Relaxed structures: Ir(001) on LaAlO3(10−10) (rhombohedral perovskite structure)

The metal film is strained to fit the substrate, and the learned potential PET-MAD placed it. DFT then relaxed the substrate's upper half and the film's two nearest planes, with the rest of the film rigid.

The substrate's slab alone (12 Al, 12 La and 36 O atoms), relaxed in r2SCAN+rVV10:
60
Lattice="-2.028 4.9542 0 -12.1024 -4.9542 0 0 0 28.3386" pbc="T T F"
O -9.143 -3.412 5.501
O -4.887 3.45 5.5
La -1.154 -0.43 6.414
La -9.204 1.975 6.414
O -8.427 -0.256 6.62
O -2.165 1.704 6.619
Al -4.099 -1.662 6.667
Al -12.167 0.79 6.667
O -12.676 -0.862 6.94
O -5.618 -0.837 6.94
O -11.534 -3.302 7.311
O -6.52 1.701 7.312
Al -7.066 -0.016 7.87
Al -1.026 2.49 7.869
La -10.05 -1.262 8.011
La -4.028 1.285 8.011
O -3.108 -1.03 8.05
O -11.018 1.033 8.05
O -7.554 -1.738 8.636
O -2.582 3.373 8.636
O -8.498 0.82 8.993
O -1.46 0.888 8.992
O -12.173 -1.861 9.473
O -5.961 0.223 9.473
La -11.146 -4.558 9.594
Al -2.006 -0.817 9.596
Al -10.082 1.654 9.596
La -7.12 2.866 9.595
O -9.612 -2.408 10.194
O -4.518 2.408 10.194
O -3.477 -0.041 10.495
O -10.589 0.068 10.494
Al -11.104 -1.664 11.062
La -8.019 -0.387 11.052
Al -5.057 0.834 11.064
La -1.966 2.084 11.051
O -7.149 -2.687 11.173
O -2.959 4.332 11.174
O -11.649 -3.37 11.648
O -6.648 1.658 11.652
O -12.554 -0.897 12.021
O -5.548 -0.733 12.023
O -10.004 -1.467 12.613
O -4.134 1.475 12.607
La -3.063 -1.201 12.662
La -11.11 1.19 12.651
Al -6.043 -2.462 12.778
Al -14.113 -0.01 12.778
O -8.627 0.777 13.331
O -1.574 0.838 13.323
O -7.489 -1.633 13.715
O -2.47 3.346 13.729
O -10.956 -4.175 14.035
Al -9.013 -0.814 13.984
Al -2.97 1.688 13.979
O -6.715 2.716 14.037
La -11.956 -2.047 14.245
La -5.938 0.495 14.242
O -10.255 -0.947 15.147
O -3.928 0.852 15.124

The substrate's slab alone (12 Al, 12 La and 36 O atoms), relaxed in r2SCAN+rVV10:
60
Lattice="-2.028 4.9542 0 -12.1024 -4.9542 0 0 0 28.3386" pbc="T T F"
O -9.143 -3.412 5.501
O -4.887 3.45 5.5
La -1.154 -0.43 6.414
La -9.204 1.975 6.414
O -8.427 -0.256 6.62
O -2.165 1.704 6.619
Al -4.099 -1.662 6.667
Al -12.167 0.79 6.667
O -12.676 -0.862 6.94
O -5.618 -0.837 6.94
O -11.534 -3.302 7.311
O -6.52 1.701 7.312
Al -7.066 -0.016 7.87
Al -1.026 2.49 7.869
La -10.05 -1.262 8.011
La -4.028 1.285 8.011
O -3.108 -1.03 8.05
O -11.018 1.033 8.05
O -7.554 -1.738 8.636
O -2.582 3.373 8.636
O -8.498 0.82 8.993
O -1.46 0.888 8.992
O -12.173 -1.861 9.473
O -5.961 0.223 9.473
La -11.146 -4.558 9.594
Al -2.006 -0.817 9.596
Al -10.082 1.654 9.596
La -7.12 2.866 9.595
O -9.612 -2.408 10.194
O -4.518 2.408 10.194
O -3.478 -0.042 10.493
O -10.588 0.069 10.493
Al -11.103 -1.662 11.062
La -8.02 -0.386 11.054
Al -5.059 0.831 11.062
La -1.965 2.083 11.053
O -7.15 -2.687 11.174
O -2.959 4.333 11.174
O -11.653 -3.367 11.652
O -6.646 1.661 11.652
O -12.552 -0.893 12.02
O -5.552 -0.734 12.02
O -9.999 -1.465 12.611
O -4.133 1.465 12.611
La -3.062 -1.208 12.653
La -11.11 1.191 12.652
Al -6.045 -2.458 12.781
Al -14.113 -0.01 12.78
O -8.625 0.779 13.333
O -1.579 0.828 13.333
O -7.489 -1.632 13.719
O -2.461 3.343 13.719
O -10.955 -4.175 14.036
Al -9.012 -0.812 13.984
Al -2.971 1.691 13.984
O -6.715 2.725 14.036
La -11.957 -2.044 14.245
La -5.935 0.505 14.245
O -10.257 -0.946 15.145
O -3.952 0.912 15.144

The strained film alone (40 Ir atoms), relaxed in r2SCAN+rVV10:
40
Lattice="-2.028 4.9542 0 -12.1024 -4.9542 0 0 0 28.3386" pbc="T T F"
Ir -11.437 -2.568 17.355
Ir -9.016 -1.577 17.355
Ir -6.596 -0.587 17.355
Ir -12.451 -0.091 17.355
Ir -4.175 0.404 17.355
Ir -10.03 0.9 17.355
Ir -1.755 1.395 17.355
Ir -7.61 1.89 17.355
Ir -5.189 2.881 17.355
Ir -2.769 3.872 17.355
Ir -12.139 -4.302 19.232
Ir -9.718 -3.311 19.232
Ir -7.298 -2.32 19.232
Ir -13.153 -1.825 19.232
Ir -4.878 -1.33 19.232
Ir -10.732 -0.834 19.232
Ir -2.457 -0.339 19.232
Ir -8.312 0.157 19.232
Ir -5.891 1.148 19.232
Ir -3.471 2.138 19.232
Ir -11.436 -2.568 21.207
Ir -9.015 -1.577 21.207
Ir -6.595 -0.586 21.207
Ir -12.45 -0.091 21.207
Ir -4.174 0.405 21.207
Ir -10.029 0.9 21.207
Ir -1.754 1.396 21.207
Ir -7.609 1.891 21.207
Ir -5.188 2.882 21.207
Ir -2.768 3.873 21.207
Ir -12.139 -4.302 23.125
Ir -9.718 -3.311 23.125
Ir -7.298 -2.32 23.125
Ir -13.153 -1.825 23.125
Ir -4.877 -1.329 23.125
Ir -10.732 -0.834 23.125
Ir -2.457 -0.338 23.125
Ir -8.312 0.157 23.125
Ir -5.891 1.148 23.125
Ir -3.471 2.139 23.125
